Relaxed crystal structures

AgHg7Cd16Se16S8 (P1), relaxed in r2SCAN+rVV10:
{"group": "P1", "cell": {"a": 10.143, "b": 12.737, "c": 10.15, "alpha": 90, "beta": 86.89, "gamma": 89.96}, "sites": [["Ag", "1a", 0.2837, 0.4247, 0.2916], ["Hg", "1a", 0.2101, 0.0811, 0.7099], ["Hg", "1a", 0.5373, 0.9203, 0.541], ["Hg", "1a", 0.4553, 0.5787, 0.9638], ["Hg", "1a", 0.7883, 0.4213, 0.7914], ["Hg", "1a", 0.7096, 0.0803, 0.2131], ["Hg", "1a", 0.0396, 0.92, 0.039], ["Hg", "1a", 0.9613, 0.5735, 0.4637], ["Cd", "1a", 0.219, 0.7539, 0.7009], ["Cd", "1a", 0.0517, 0.2444, 0.0334], ["Cd", "1a", 0.2097, 0.4173, 0.6954], ["Cd", "1a", 0.0557, 0.5828, 0.0402], ["Cd", "1a", 0.4662, 0.2552, 0.9556], ["Cd", "1a", 0.2968, 0.7433, 0.2807], ["Cd", "1a", 0.4615, 0.9167, 0.9464], ["Cd", "1a", 0.3043, 0.0864, 0.2861], ["Cd", "1a", 0.7182, 0.7548, 0.2028], ["Cd", "1a", 0.547, 0.2481, 0.5291], ["Cd", "1a", 0.7102, 0.4174, 0.1978], ["Cd", "1a", 0.5543, 0.5788, 0.5349], ["Cd", "1a", 0.9688, 0.2563, 0.4538], ["Cd", "1a", 0.7967, 0.7452, 0.781], ["Cd", "1a", 0.9616, 0.9162, 0.4451], ["Cd", "1a", 0.8038, 0.0837, 0.7892], ["Se", "1a", 0.0275, 0.7497, 0.8891], ["Se", "1a", 0.3611, 0.2503, 0.7231], ["Se", "1a", 0.0258, 0.416, 0.8902], ["Se", "1a", 0.3626, 0.5828, 0.7231], ["Se", "1a", 0.2786, 0.2555, 0.1435], ["Se", "1a", 0.6098, 0.7486, 0.9724], ["Se", "1a", 0.2762, 0.9168, 0.1399], ["Se", "1a", 0.6109, 0.0837, 0.9747], ["Se", "1a", 0.527, 0.75, 0.3905], ["Se", "1a", 0.861, 0.2498, 0.2226], ["Se", "1a", 0.5207, 0.4158, 0.384], ["Se", "1a", 0.8618, 0.5837, 0.2253], ["Se", "1a", 0.7765, 0.251, 0.6403], ["Se", "1a", 0.1088, 0.7479, 0.4718], ["Se", "1a", 0.776, 0.9171, 0.6386], ["Se", "1a", 0.1111, 0.0833, 0.4728], ["S", "1a", 0.1103, 0.4163, 0.4745], ["S", "1a", 0.0256, 0.0825, 0.892], ["S", "1a", 0.3567, 0.9177, 0.7255], ["S", "1a", 0.2752, 0.5807, 0.1435], ["S", "1a", 0.6078, 0.4182, 0.9751], ["S", "1a", 0.5244, 0.0824, 0.3932], ["S", "1a", 0.8578, 0.9179, 0.224], ["S", "1a", 0.7741, 0.5822, 0.642]]}

Hg8Cd15MoSe16S8 (P1), relaxed in r2SCAN+rVV10:
{"group": "P1", "cell": {"a": 10.195, "b": 12.725, "c": 10.143, "alpha": 88.83, "beta": 86.3, "gamma": 89.81}, "sites": [["Hg", "1a", 0.289, 0.4206, 0.2905], ["Hg", "1a", 0.2133, 0.0802, 0.7243], ["Hg", "1a", 0.5347, 0.9182, 0.5554], ["Hg", "1a", 0.4611, 0.5801, 0.9611], ["Hg", "1a", 0.7909, 0.4177, 0.7969], ["Hg", "1a", 0.7133, 0.0785, 0.2262], ["Hg", "1a", 0.0359, 0.9199, 0.049], ["Hg", "1a", 0.95, 0.5634, 0.4582], ["Mo", "1a", 0.2256, 0.7655, 0.6973], ["Cd", "1a", 0.0481, 0.2474, 0.0387], ["Cd", "1a", 0.2147, 0.4204, 0.6996], ["Cd", "1a", 0.0599, 0.5908, 0.0329], ["Cd", "1a", 0.47, 0.2524, 0.9599], ["Cd", "1a", 0.2933, 0.7411, 0.2944], ["Cd", "1a", 0.468, 0.9152, 0.9687], ["Cd", "1a", 0.3053, 0.0808, 0.2982], ["Cd", "1a", 0.7169, 0.7548, 0.2136], ["Cd", "1a", 0.5497, 0.2453, 0.5367], ["Cd", "1a", 0.7126, 0.4166, 0.1981], ["Cd", "1a", 0.5563, 0.5799, 0.5439], ["Cd", "1a", 0.9734, 0.2474, 0.4613], ["Cd", "1a", 0.8007, 0.7442, 0.7848], ["Cd", "1a", 0.9656, 0.9079, 0.4578], ["Cd", "1a", 0.8056, 0.0818, 0.7975], ["Se", "1a", 0.0375, 0.7618, 0.8783], ["Se", "1a", 0.3624, 0.2508, 0.73], ["Se", "1a", 0.0279, 0.4208, 0.8931], ["Se", "1a", 0.3573, 0.593, 0.7246], ["Se", "1a", 0.2769, 0.2492, 0.1466], ["Se", "1a", 0.6162, 0.7465, 0.9806], ["Se", "1a", 0.2722, 0.9151, 0.1516], ["Se", "1a", 0.6153, 0.0827, 0.9876], ["Se", "1a", 0.5236, 0.7523, 0.3994], ["Se", "1a", 0.8621, 0.2493, 0.2327], ["Se", "1a", 0.5256, 0.4179, 0.3915], ["Se", "1a", 0.8635, 0.5835, 0.2194], ["Se", "1a", 0.7779, 0.2504, 0.6458], ["Se", "1a", 0.1048, 0.7332, 0.4886], ["Se", "1a", 0.774, 0.9187, 0.646], ["Se", "1a", 0.1141, 0.0748, 0.4871], ["S", "1a", 0.1108, 0.4114, 0.4801], ["S", "1a", 0.0244, 0.0856, 0.9015], ["S", "1a", 0.3587, 0.9131, 0.7496], ["S", "1a", 0.275, 0.5855, 0.1443], ["S", "1a", 0.6065, 0.4164, 0.9793], ["S", "1a", 0.5236, 0.0815, 0.4036], ["S", "1a", 0.8596, 0.9146, 0.2382], ["S", "1a", 0.7746, 0.5821, 0.6475]]}

HgCd2Se2S (Cmc21), relaxed in HSEsol:
{"group": "Cmc2_1", "cell": {"a": 12.717, "b": 7.341, "c": 6.919}, "sites": [["Hg", "4a", 0, 0.1586, 0], ["Cd", "8b", 0.1619, 0.3277, 0.4838], ["Se", "8b", 0.1657, 0.333, 0.8638], ["S", "4a", 0, 0.1638, 0.3668]]}
